Relaxed crystal structures

Ba4Eu4Zn3PtO15 (P63mc), relaxed in r2SCAN:
{"group": "P6_3mc", "cell": {"a": 11.644, "c": 6.744}, "sites": [["Ba", "2b", "1/3", "2/3", 0], ["Ba", "6c", 0.1714, 0.8286, 0.3245], ["Eu", "2a", 0, 0, 0.5012], ["Eu", "6c", 0.4791, 0.5209, 0.6745], ["Zn", "6c", 0.1721, 0.8279, 0.8379], ["Pt", "2b", "1/3", "2/3", 0.4805], ["O", "6c", 0.0837, 0.9163, 0.7342], ["O", "6c", 0.2509, 0.7491, 0.653], ["O", "6c", 0.4162, 0.5838, 0.3195], ["O", "12d", 0.0572, 0.3961, 0.9663]]}

Eu2Pt2O7 (Fd-3m), relaxed in r2SCAN:
{"group": "Fd-3m", "origin": 2, "cell": {"a": 10.303}, "sites": [["Eu", "16d", 0.5, 0.5, 0.5], ["Pt", "16c", 0, 0, 0], ["O", "48f", 0.3362, 0.125, 0.125], ["O", "8b", 0.375, 0.375, 0.375]]}

Ba2Pt3O8 (R-3m), relaxed in r2SCAN:
{"group": "R-3m", "cell": {"a": 6.393, "c": 17.169}, "sites": [["Ba", "6c", 0, 0, 0.1424], ["Pt", "9e", 0.5, 0, 0], ["O", "18h", 0.8124, 0.1876, 0.0607], ["O", "6c", 0, 0, 0.388]]}

Ba2Pt3O8 (C2/m), relaxed in r2SCAN:
{"group": "C2/m", "cell": {"a": 12.284, "b": 6.353, "c": 5.442, "beta": 109.95}, "sites": [["Ba", "4i", 0.2812, 0, 0.8282], ["Pt", "2a", 0, 0, 0], ["Pt", "4h", 0, 0.2519, 0.5], ["O", "4i", 0.0845, 0, 0.3974], ["O", "4i", 0.4086, 0, 0.5499], ["O", "8j", 0.0927, 0.2213, 0.8863]]}

Zn2PtO4 (Cm), relaxed in BEEF-vdW:
{"group": "Cm", "cell": {"a": 12.319, "b": 12.305, "c": 8.706, "beta": 89.22}, "sites": [["Zn", "2a", 0, 0, 0], ["Zn", "2a", 0.7601, 0, 0.0071], ["Zn", "4b", 0.5089, 0.2368, 0.4929], ["Zn", "4b", 0.6345, 0.1176, 0.2474], ["Zn", "4b", 0.3905, 0.1199, 0.7337], ["Zn", "2a", 0.3837, 0, 0.3658], ["Zn", "2a", 0.8725, 0, 0.3753], ["Zn", "4b", 0.6269, 0.242, 0.8679], ["Zn", "2a", 0.6421, 0, 0.6231], ["Zn", "2a", 0.1386, 0, 0.6199], ["Zn", "4b", 0.3905, 0.2493, 0.117], ["Pt", "2a", 0.2572, 0, -0.0095], ["Pt", "2a", 0.5087, 0, -0.0078], ["Pt", "4b", 0.2587, 0.2499, 0.4941], ["Pt", "4b", 0.1321, 0.126, 0.244], ["Pt", "4b", 0.3852, 0.3738, 0.7454], ["O", "2a", 0.7537, 0, 0.2375], ["O", "2a", 0.2455, 0, 0.2299], ["O", "2a", 0.0209, 0, 0.2421], ["O", "4b", 0.1359, 0.1154, 0.0071], ["O", "2a", 0.5115, 0, 0.2279], ["O", "4b", 0.6287, 0.113, 0.001], ["O", "2a", 0.7754, 0, 0.7567], ["O", "2a", 0.9967, 0, 0.7498], ["O", "4b", 0.8851, 0.1212, 0.9794], ["O", "2a", 0.2648, 0, 0.7586], ["O", "2a", 0.5069, 0, 0.7559], ["O", "4b", 0.3816, 0.1113, 0.984], ["O", "4b", 0.3773, 0.1322, 0.4974], ["O", "4b", 0.3808, 0.3635, 0.5085], ["O", "4b", 0.2692, 0.2541, 0.7305], ["O", "4b", 0.4982, 0.2536, 0.7342], ["O", "4b", 0.1399, 0.3664, 0.4903], ["O", "4b", 0.137, 0.135, 0.4797], ["O", "4b", 0.249, 0.2448, 0.2574], ["O", "4b", 0.0201, 0.2458, 0.2532]]}

Zn2PtO4 (P2/c), relaxed in r2SCAN:
{"group": "P2/n", "cell": {"a": 6.065, "b": 6.059, "c": 8.499, "beta": 88.22}, "sites": [["Zn", "2c", 0, 0.5, 0], ["Zn", "2f", 0.75, 0.2731, 0.25], ["Zn", "4g", 0.4765, 0.7512, 0.1245], ["Pt", "2a", 0, 0, 0], ["Pt", "2e", 0.25, 0.2522, 0.25], ["O", "4g", 0.7642, 0.7612, 0.9884], ["O", "4g", 0.9916, 0.981, 0.7625], ["O", "4g", 0.9876, 0.5157, 0.7545], ["O", "4g", 0.2256, 0.7557, 0.9885]]}

Zn2PtO4 (Cm), relaxed in r2SCAN:
{"group": "Cm", "cell": {"a": 12.101, "b": 12.087, "c": 10.398, "beta": 124.68}, "sites": [["Zn", "2a", 0, 0, 0], ["Zn", "2a", 0.763, 0, 0.0082], ["Zn", "4b", 0.7558, 0.2473, 0.4949], ["Zn", "4b", 0.7569, 0.1181, 0.2478], ["Zn", "4b", 0.7583, 0.3792, 0.7355], ["Zn", "2a", 0.5686, 0, 0.3701], ["Zn", "2a", 0.0584, 0, 0.3741], ["Zn", "4b", 0.0622, 0.255, 0.8702], ["Zn", "2a", 0.9508, 0, 0.6196], ["Zn", "2a", 0.4513, 0, 0.6238], ["Zn", "4b", 0.4485, 0.2501, 0.1186], ["Pt", "2a", 0.2546, 0, -0.0071], ["Pt", "2a", 0.5055, 0, -0.0068], ["Pt", "4b", 0.5056, 0.2508, 0.4954], ["Pt", "4b", 0.2544, 0.1262, 0.2452], ["Pt", "4b", 0.7567, 0.1257, 0.7465], ["O", "2a", 0.8691, 0, 0.2379], ["O", "2a", 0.3635, 0, 0.2347], ["O", "2a", 0.1413, 0, 0.2418], ["O", "4b", 0.1403, 0.1157, 0.008], ["O", "2a", 0.6239, 0, 0.2301], ["O", "4b", 0.6289, 0.1139, 0.0005], ["O", "2a", 0.1482, 0, 0.7616], ["O", "2a", 0.3862, 0, 0.756], ["O", "4b", 0.3751, 0.1121, 0.9867], ["O", "2a", 0.6494, 0, 0.7544], ["O", "2a", 0.8711, 0, 0.7514], ["O", "4b", 0.874, 0.1211, 0.9805], ["O", "4b", 0.6321, 0.1323, 0.5071], ["O", "4b", 0.6297, 0.3636, 0.5008], ["O", "4b", 0.6332, 0.2461, 0.7321], ["O", "4b", 0.8664, 0.2464, 0.7387], ["O", "4b", 0.3831, 0.3649, 0.4913], ["O", "4b", 0.3773, 0.1332, 0.4819], ["O", "4b", 0.3785, 0.2451, 0.2582], ["O", "4b", 0.146, 0.2471, 0.252]]}
